Relaxed structures: BiSb3Te3

In BiSb3Te3, one Te atom in 18 (next to 3 Sb) was replaced by S or Se. All runs used one cell of 42 atoms, in which the atoms and the lattice relaxed.

BiSb3Te3 (C2/m), relaxed in rVV10 (our DFT code):
{"group": "C2/m", "cell": {"a": 7.689, "b": 4.436, "c": 28.45, "beta": 94.94}, "sites": [["Bi", "4i", 0.0373, 0, 0.1109], ["Sb", "4i", 0.0321, 0.5, 0.5966], ["Sb", "4i", 0.1823, 0, 0.5427], ["Sb", "4i", 0.2491, 0, 0.7451], ["Te", "4i", 0.1029, 0, 0.3146], ["Te", "4i", 0.1052, 0.5, 0.8151], ["Te", "4i", 0.1844, 0.5, 0.0486]]}

BiSb3Te3 (C2/m), relaxed in vdW-DF3-opt1 (Quantum ESPRESSO):
{"group": "C2/m", "cell": {"a": 7.547, "b": 4.353, "c": 27.62, "beta": 94.95}, "sites": [["Bi", "4i", 0.0376, 0, 0.1115], ["Sb", "4i", 0.0314, 0.5, 0.5966], ["Sb", "4i", 0.1816, 0, 0.5413], ["Sb", "4i", 0.2489, 0, 0.7436], ["Te", "4i", 0.1035, 0, 0.3176], ["Te", "4i", 0.1046, 0.5, 0.814], ["Te", "4i", 0.1846, 0.5, 0.0476]]}

BiSb3Te3 (C2/m), relaxed in HSE06+D3(BJ) (our DFT code):
{"group": "C2/m", "cell": {"a": 7.388, "b": 4.266, "c": 27.257, "beta": 95.2}, "sites": [["Bi", "4i", 0.0377, 0, 0.1123], ["Sb", "4i", 0.0319, 0.5, 0.5958], ["Sb", "4i", 0.1799, 0, 0.5405], ["Sb", "4i", 0.2471, 0, 0.7424], ["Te", "4i", 0.104, 0.5, 0.8126], ["Te", "4i", 0.1066, 0, 0.3187], ["Te", "4i", 0.1828, 0.5, 0.0482]]}

BiSb3Te3 (C2/m), relaxed in LDA (CP2K):
{"group": "C2/m", "cell": {"a": 7.498, "b": 4.323, "c": 27.342, "beta": 94.95}, "sites": [["Bi", "4i", 0.0375, 0, 0.1114], ["Sb", "4i", 0.0311, 0.5, 0.5963], ["Sb", "4i", 0.1816, 0, 0.5412], ["Sb", "4i", 0.2493, 0, 0.7436], ["Te", "4i", 0.1032, 0, 0.3178], ["Te", "4i", 0.1047, 0.5, 0.8139], ["Te", "4i", 0.1847, 0.5, 0.0474]]}

S substituting for Te (next to 3 Sb) in BiSb3Te3 (C2/m), 1 in 18, relaxed in rVV10 (our DFT code):
42
Lattice="0.0034 -7.6555 0.0067 -6.6315 -3.8248 -0.0067 2.1689 -1.2522 -28.2947" pbc="T T T"
Te -4.451 -7.618 -26.873
Te -0.015 -7.645 -26.869
Te -2.256 -3.817 -26.873
Bi -2.243 -8.907 -25.101
Bi -4.455 -5.081 -25.091
Bi -0.036 -5.085 -25.101
Te -4.456 -10.12 -22.98
Te -2.191 -6.389 -22.986
Te -0.092 -2.562 -22.98
Sb 0.074 -7.697 -20.995
Sb -4.457 -7.515 -21.003
Sb -2.349 -3.863 -21.003
S -4.461 -5.078 -19.685
Te -2.249 -8.907 -19.35
Te -0.039 -5.079 -19.35
Sb -4.442 -10.214 -16.962
Sb -2.25 -6.355 -16.96
Sb -0.004 -2.526 -16.962
Sb -4.45 -7.664 -15.43
Sb -0.049 -7.625 -15.419
Sb -2.216 -3.794 -15.43
Sb -2.218 -8.924 -12.985
Sb -4.431 -5.095 -12.989
Sb -0.009 -5.097 -12.985
Sb -4.436 -10.198 -11.452
Sb -0.015 -2.54 -11.452
Sb -2.228 -6.367 -11.45
Te -4.419 -7.653 -8.92
Te 0.001 -7.654 -8.912
Te -2.21 -3.827 -8.92
Sb -2.213 -8.927 -7.217
Sb -4.426 -5.098 -7.223
Sb -0.003 -5.1 -7.217
Te -4.425 -10.201 -5.22
Te -2.213 -6.376 -5.221
Te -0.006 -2.547 -5.22
Bi -0.003 -7.652 -3.115
Bi -4.426 -7.65 -3.127
Bi -2.216 -3.823 -3.127
Te -2.222 -8.925 -1.342
Te -4.428 -5.097 -1.35
Te -0.009 -5.094 -1.342

S substituting for Te (next to 3 Sb) in BiSb3Te3 (C2/m), 1 in 18, relaxed in vdW-DF3-opt1 (Quantum ESPRESSO):
42
Lattice="0.0046 -7.5116 0.0085 -6.5075 -3.7518 -0.0085 2.1162 -1.2218 -27.477" pbc="T T T"
Te -4.374 -7.467 -26.124
Te -0.019 -7.498 -26.12
Te -2.223 -3.742 -26.124
Bi -2.208 -8.734 -24.362
Bi -0.044 -4.984 -24.362
Bi -4.381 -4.98 -24.345
Te -4.38 -9.921 -22.283
Te -2.155 -6.265 -22.288
Te -0.101 -2.51 -22.283
Sb -4.381 -7.369 -20.358
Sb -2.312 -3.785 -20.358
Sb 0.065 -7.546 -20.349
S -4.387 -4.976 -19.04
Te -2.216 -8.733 -18.715
Te -0.048 -4.978 -18.715
Sb -4.364 -10.021 -16.47
Sb -2.215 -6.23 -16.466
Sb -0.007 -2.474 -16.47
Sb -4.375 -7.52 -14.945
Sb -0.059 -7.475 -14.931
Sb -2.178 -3.714 -14.945
Sb -4.351 -4.997 -12.652
Sb -2.179 -8.753 -12.646
Sb -0.012 -5 -12.646
Sb -4.358 -10.003 -11.12
Sb -2.192 -6.243 -11.117
Sb -0.02 -2.488 -11.12
Te -4.338 -7.507 -8.744
Te -0.001 -7.508 -8.734
Te -2.171 -3.753 -8.744
Sb -4.347 -4.999 -7.057
Sb -2.175 -8.757 -7.049
Sb -0.007 -5.001 -7.049
Te -4.346 -10.007 -5.101
Te -2.175 -6.253 -5.102
Te -0.01 -2.496 -5.101
Bi -4.346 -7.503 -3.053
Bi -2.178 -3.748 -3.053
Bi -0.005 -7.506 -3.038
Te -2.185 -8.754 -1.275
Te -4.35 -4.998 -1.285
Te -0.014 -4.994 -1.275

S substituting for Te (next to 3 Sb) in BiSb3Te3 (C2/m), 1 in 18, relaxed in r2SCAN+D3(BJ) (VASP):
42
Lattice="0 -7.4884 0.007 -6.4851 -3.7442 -0.007 2.1174 -1.2225 -28.1284" pbc="T T T"
Te -4.351 -7.455 -26.594
Te -0.014 -7.48 -26.59
Te -2.205 -3.737 -26.594
Bi -2.193 -8.716 -24.849
Bi -4.355 -4.974 -24.838
Bi -0.033 -4.975 -24.849
Te -4.356 -9.906 -22.756
Te -2.143 -6.251 -22.76
Te -0.084 -2.507 -22.756
Sb 0.065 -7.526 -20.822
Sb -4.358 -7.359 -20.829
Sb -2.291 -3.779 -20.829
S -4.36 -4.971 -19.56
Te -2.199 -8.715 -19.182
Te -0.037 -4.971 -19.182
Sb -4.346 -9.988 -16.806
Sb -2.198 -6.219 -16.805
Sb -0.009 -2.475 -16.806
Sb -4.352 -7.498 -15.291
Sb -0.049 -7.46 -15.282
Sb -2.167 -3.715 -15.291
Sb -2.178 -8.726 -12.959
Sb -4.34 -4.983 -12.956
Sb -0.017 -4.983 -12.959
Sb -4.345 -9.973 -11.442
Sb -2.184 -6.228 -11.439
Sb -0.021 -2.483 -11.442
Te -4.33 -7.484 -8.911
Te -0.007 -7.484 -8.903
Te -2.169 -3.741 -8.911
Sb -2.172 -8.731 -7.229
Sb -4.334 -4.986 -7.236
Sb -0.01 -4.986 -7.229
Te -4.337 -9.977 -5.278
Te -2.173 -6.234 -5.279
Te -0.013 -2.488 -5.278
Bi -4.336 -7.481 -3.209
Bi -0.012 -7.481 -3.198
Bi -2.174 -3.737 -3.209
Te -2.181 -8.728 -1.45
Te -4.338 -4.984 -1.458
Te -0.017 -4.98 -1.45

S substituting for Te (next to 3 Sb) in BiSb3Te3 (C2/m), 1 in 18, relaxed in HSE06+D3(BJ) (our DFT code):
42
Lattice="-0.0015 -7.363 0.0002 -6.3758 -3.6828 -0.0002 2.1236 -1.2261 -27.1099" pbc="T T T"
Te 0.016 -7.373 -25.753
Te -4.251 -7.344 -25.752
Te -2.143 -3.692 -25.752
Bi -2.126 -8.591 -24.016
Bi -4.251 -4.91 -23.984
Bi 0 -4.909 -24.016
Te -4.251 -9.752 -21.95
Te -2.069 -6.169 -21.949
Te -0.058 -2.489 -21.95
Sb 0.095 -7.419 -20.054
Sb -4.252 -7.25 -20.051
Sb -2.224 -3.738 -20.051
S -4.25 -4.91 -18.754
Te -2.125 -8.59 -18.443
Te -0.001 -4.91 -18.443
Sb -4.251 -9.85 -16.229
Sb -2.154 -6.12 -16.228
Sb 0.028 -2.439 -16.229
Sb -4.25 -7.399 -14.719
Sb -0.03 -7.347 -14.72
Sb -2.094 -3.665 -14.719
Sb -2.129 -8.589 -12.507
Sb -4.253 -4.909 -12.505
Sb -0.003 -4.908 -12.507
Sb -4.253 -9.821 -10.996
Sb -2.13 -6.134 -10.996
Sb 0.001 -2.452 -10.996
Te -4.254 -7.361 -8.655
Te -0.002 -7.363 -8.654
Te -2.129 -3.681 -8.655
Sb -2.128 -8.59 -6.989
Sb -4.252 -4.909 -6.988
Sb -0.002 -4.908 -6.989
Te -4.255 -9.817 -5.069
Te -2.126 -6.137 -5.069
Te -0.003 -2.452 -5.069
Bi -4.254 -7.363 -3.029
Bi -0.004 -7.362 -3.021
Bi -2.128 -3.681 -3.029
Te -2.132 -8.592 -1.274
Te -4.249 -4.911 -1.276
Te -0.003 -4.904 -1.274

S substituting for Te (next to 3 Sb) in BiSb3Te3 (C2/m), 1 in 18, relaxed in LDA (CP2K):
42
Lattice="0.0059 -7.4586 0.0093 -6.4623 -3.7241 -0.0093 2.0961 -1.2102 -27.1726" pbc="T T T"
Te -4.346 -7.415 -25.838
Te -0.024 -7.441 -25.833
Te -2.208 -3.712 -25.838
Bi -2.197 -8.668 -24.088
Bi -4.355 -4.941 -24.08
Bi -0.047 -4.946 -24.088
Te -4.353 -9.849 -22.03
Te -2.146 -6.216 -22.036
Te -0.104 -2.488 -22.03
Sb 0.063 -7.492 -20.115
Sb -4.355 -7.309 -20.125
Sb -2.304 -3.756 -20.125
S -4.362 -4.937 -18.79
Te -2.206 -8.667 -18.498
Te -0.053 -4.939 -18.498
Sb -4.336 -9.95 -16.287
Sb -2.204 -6.183 -16.281
Sb -0.007 -2.453 -16.287
Sb -4.349 -7.464 -14.782
Sb -0.062 -7.419 -14.767
Sb -2.166 -3.684 -14.782
Sb -2.164 -8.691 -12.516
Sb -4.322 -4.96 -12.524
Sb -0.012 -4.964 -12.516
Sb -4.329 -9.93 -11.011
Sb -2.178 -6.197 -11.008
Sb -0.021 -2.469 -11.011
Te -4.306 -7.453 -8.658
Te -2.155 -3.727 -8.658
Te 0 -7.455 -8.647
Sb -2.159 -8.694 -6.973
Sb -4.317 -4.962 -6.982
Sb -0.007 -4.966 -6.973
Te -4.315 -9.935 -5.046
Te -2.16 -6.208 -5.048
Te -0.01 -2.479 -5.046
Bi -0.004 -7.453 -3.003
Bi -4.316 -7.449 -3.017
Bi -2.163 -3.721 -3.017
Te -2.17 -8.69 -1.254
Te -4.322 -4.96 -1.265
Te -0.015 -4.959 -1.254

Se substituting for Te (next to 3 Sb) in BiSb3Te3 (C2/m), 1 in 18, relaxed in rVV10 (our DFT code):
42
Lattice="0.0024 -7.6678 0.0073 -6.6418 -3.8318 -0.0073 2.1684 -1.2519 -28.2845" pbc="T T T"
Te -0.025 -7.652 -26.874
Te -4.461 -7.636 -26.879
Te -2.257 -3.818 -26.879
Bi -2.251 -8.921 -25.106
Bi -4.466 -5.088 -25.106
Bi -0.039 -5.09 -25.106
Te -4.466 -10.159 -22.999
Te -2.219 -6.386 -23.001
Te -0.074 -2.552 -22.999
Sb 0.024 -7.68 -21.012
Sb -4.468 -7.575 -21.019
Sb -2.313 -3.843 -21.019
Se -4.472 -5.084 -19.528
Te -2.257 -8.919 -19.352
Te -0.044 -5.086 -19.352
Sb -4.452 -10.227 -16.936
Sb -2.255 -6.365 -16.933
Sb -0.009 -2.53 -16.936
Sb -4.46 -7.668 -15.406
Sb -0.047 -7.639 -15.396
Sb -2.229 -3.803 -15.406
Sb -2.224 -8.938 -12.969
Sb -4.439 -5.104 -12.975
Sb -0.01 -5.105 -12.969
Sb -4.445 -10.214 -11.438
Sb -2.232 -6.378 -11.437
Sb -0.017 -2.543 -11.438
Te -4.427 -7.666 -8.916
Te 0 -7.666 -8.907
Te -2.214 -3.833 -8.916
Sb -2.218 -8.942 -7.215
Sb -4.433 -5.107 -7.222
Sb -0.005 -5.108 -7.215
Te -4.433 -10.219 -5.223
Te -2.218 -6.386 -5.224
Te -0.006 -2.551 -5.223
Bi -4.433 -7.663 -3.131
Bi -0.004 -7.664 -3.12
Bi -2.22 -3.829 -3.131
Te -2.225 -8.939 -1.351
Te -4.436 -5.105 -1.359
Te -0.01 -5.103 -1.351

Se substituting for Te (next to 3 Sb) in BiSb3Te3 (C2/m), 1 in 18, relaxed in vdW-DF3-opt1 (Quantum ESPRESSO):
42
Lattice="0.004 -7.5233 0.0092 -6.5174 -3.7582 -0.0092 2.1145 -1.2208 -27.476" pbc="T T T"
Te -4.385 -7.485 -26.138
Te -0.03 -7.504 -26.131
Te -2.224 -3.742 -26.138
Bi -2.217 -8.746 -24.373
Bi -4.392 -4.985 -24.371
Bi -0.048 -4.989 -24.373
Te -4.391 -9.959 -22.307
Te -2.184 -6.26 -22.31
Te -0.084 -2.499 -22.307
Sb 0.016 -7.53 -20.37
Sb -4.392 -7.426 -20.378
Sb -2.278 -3.765 -20.378
Se -4.399 -4.981 -18.898
Te -2.224 -8.744 -18.721
Te -0.053 -4.984 -18.721
Sb -4.374 -10.033 -16.45
Sb -2.219 -6.24 -16.445
Sb -0.012 -2.478 -16.45
Sb -4.385 -7.522 -14.926
Sb -0.056 -7.488 -14.913
Sb -2.192 -3.723 -14.926
Sb -2.185 -8.767 -12.636
Sb -4.359 -5.004 -12.645
Sb -0.014 -5.006 -12.636
Sb -4.367 -10.017 -11.113
Sb -2.197 -6.253 -11.11
Sb -0.022 -2.491 -11.113
Te -4.346 -7.518 -8.743
Te -0.002 -7.52 -8.733
Te -2.175 -3.759 -8.743
Sb -4.355 -5.007 -7.059
Sb -2.18 -8.77 -7.049
Sb -0.008 -5.009 -7.049
Te -4.353 -10.022 -5.106
Te -2.18 -6.263 -5.107
Te -0.01 -2.5 -5.106
Bi -4.353 -7.515 -3.058
Bi -2.182 -3.754 -3.058
Bi -0.006 -7.517 -3.045
Te -2.188 -8.767 -1.284
Te -4.358 -5.005 -1.295
Te -0.015 -5.003 -1.284

Se substituting for Te (next to 3 Sb) in BiSb3Te3 (C2/m), 1 in 18, relaxed in r2SCAN+D3(BJ) (VASP):
42
Lattice="0.0008 -7.4993 0.0071 -6.495 -3.749 -0.0071 2.1206 -1.2243 -28.1186" pbc="T T T"
Te -4.356 -7.472 -26.599
Te -0.018 -7.488 -26.594
Te -2.201 -3.739 -26.599
Bi -2.195 -8.73 -24.853
Bi -4.361 -4.981 -24.854
Bi -0.032 -4.982 -24.853
Te -4.362 -9.943 -22.772
Te -2.165 -6.249 -22.774
Te -0.064 -2.499 -22.772
Sb 0.024 -7.513 -20.836
Sb -4.364 -7.416 -20.842
Sb -2.254 -3.761 -20.842
Se -4.367 -4.978 -19.403
Te -2.202 -8.727 -19.188
Te -0.037 -4.978 -19.188
Sb -4.352 -10 -16.781
Sb -2.198 -6.23 -16.78
Sb -0.01 -2.48 -16.781
Sb -4.358 -7.502 -15.27
Sb -0.043 -7.474 -15.261
Sb -2.177 -3.723 -15.27
Sb -2.18 -8.739 -12.941
Sb -4.345 -4.99 -12.941
Sb -0.016 -4.99 -12.941
Sb -4.351 -9.987 -11.428
Sb -2.186 -6.237 -11.426
Sb -0.021 -2.487 -11.428
Te -4.336 -7.494 -8.908
Te -0.006 -7.495 -8.9
Te -2.172 -3.746 -8.908
Sb -2.175 -8.743 -7.228
Sb -4.34 -4.993 -7.235
Sb -0.01 -4.993 -7.228
Te -4.343 -9.991 -5.282
Te -2.176 -6.242 -5.283
Te -0.013 -2.492 -5.282
Bi -4.343 -7.491 -3.214
Bi -0.013 -7.492 -3.204
Bi -2.178 -3.741 -3.214
Te -2.184 -8.739 -1.459
Te -4.346 -4.99 -1.467
Te -0.017 -4.987 -1.459

Se substituting for Te (next to 3 Sb) in BiSb3Te3 (C2/m), 1 in 18, relaxed in HSE06+D3(BJ) (our DFT code):
42
Lattice="-0.0015 -7.3733 0.0002 -6.3847 -3.688 -0.0002 2.1265 -1.2277 -27.1085" pbc="T T T"
Te -4.257 -7.361 -25.765
Te 0.01 -7.38 -25.765
Te -2.14 -3.694 -25.765
Bi -2.129 -8.603 -24.026
Bi -4.256 -4.917 -24.008
Bi 0 -4.916 -24.026
Te -4.257 -9.789 -21.971
Te -2.092 -6.166 -21.971
Te -0.037 -2.48 -21.971
Sb 0.056 -7.406 -20.073
Sb -4.258 -7.307 -20.072
Sb -2.187 -3.72 -20.072
Se -4.256 -4.917 -18.608
Te -2.128 -8.603 -18.449
Te 0 -4.917 -18.449
Sb -4.257 -9.858 -16.21
Sb -2.151 -6.132 -16.21
Sb 0.023 -2.445 -16.21
Sb -4.256 -7.4 -14.704
Sb -0.021 -7.362 -14.704
Sb -2.105 -3.676 -14.704
Sb -2.132 -8.601 -12.496
Sb -4.26 -4.915 -12.497
Sb -0.004 -4.914 -12.496
Sb -4.259 -9.834 -10.989
Sb -2.133 -6.143 -10.989
Sb 0 -2.456 -10.989
Te -4.26 -7.372 -8.653
Te -0.003 -7.372 -8.652
Te -2.132 -3.686 -8.653
Sb -2.131 -8.602 -6.989
Sb -4.258 -4.916 -6.989
Sb -0.002 -4.914 -6.989
Te -4.261 -9.831 -5.073
Te -2.129 -6.145 -5.073
Te -0.003 -2.456 -5.073
Bi -4.26 -7.373 -3.034
Bi -0.004 -7.372 -3.028
Bi -2.131 -3.686 -3.034
Te -2.134 -8.603 -1.283
Te -4.256 -4.917 -1.284
Te -0.003 -4.912 -1.283

Se substituting for Te (next to 3 Sb) in BiSb3Te3 (C2/m), 1 in 18, relaxed in LDA (CP2K):
42
Lattice="0.005 -7.4705 0.0101 -6.4721 -3.7309 -0.0101 2.0937 -1.2088 -27.18" pbc="T T T"
Te -4.358 -7.43 -25.859
Te -0.035 -7.447 -25.852
Te -2.212 -3.712 -25.859
Bi -2.207 -8.681 -24.108
Bi -4.368 -4.946 -24.109
Bi -0.053 -4.95 -24.108
Te -4.365 -9.885 -22.061
Te -2.174 -6.213 -22.065
Te -0.089 -2.479 -22.061
Sb -4.367 -7.363 -20.153
Sb -2.274 -3.738 -20.153
Sb 0.017 -7.477 -20.143
Se -4.375 -4.942 -18.671
Te -2.214 -8.678 -18.51
Te -0.059 -4.944 -18.51
Sb -4.346 -9.961 -16.27
Sb -2.208 -6.193 -16.264
Sb -0.014 -2.457 -16.27
Sb -4.359 -7.465 -14.766
Sb -0.06 -7.433 -14.752
Sb -2.182 -3.693 -14.766
Sb -2.17 -8.704 -12.508
Sb -4.33 -4.968 -12.519
Sb -0.014 -4.97 -12.508
Sb -4.339 -9.944 -11.006
Sb -2.184 -6.207 -11.004
Sb -0.025 -2.472 -11.006
Te -4.314 -7.465 -8.659
Te -2.159 -3.732 -8.659
Te 0 -7.467 -8.647
Sb -2.164 -8.708 -6.974
Sb -4.324 -4.971 -6.985
Sb -0.008 -4.974 -6.974
Te -4.322 -9.951 -5.053
Te -2.165 -6.218 -5.054
Te -0.01 -2.483 -5.053
Bi -4.323 -7.461 -3.024
Bi -0.005 -7.465 -3.01
Bi -2.167 -3.727 -3.024
Te -2.173 -8.704 -1.265
Te -4.33 -4.968 -1.276
Te -0.016 -4.967 -1.265
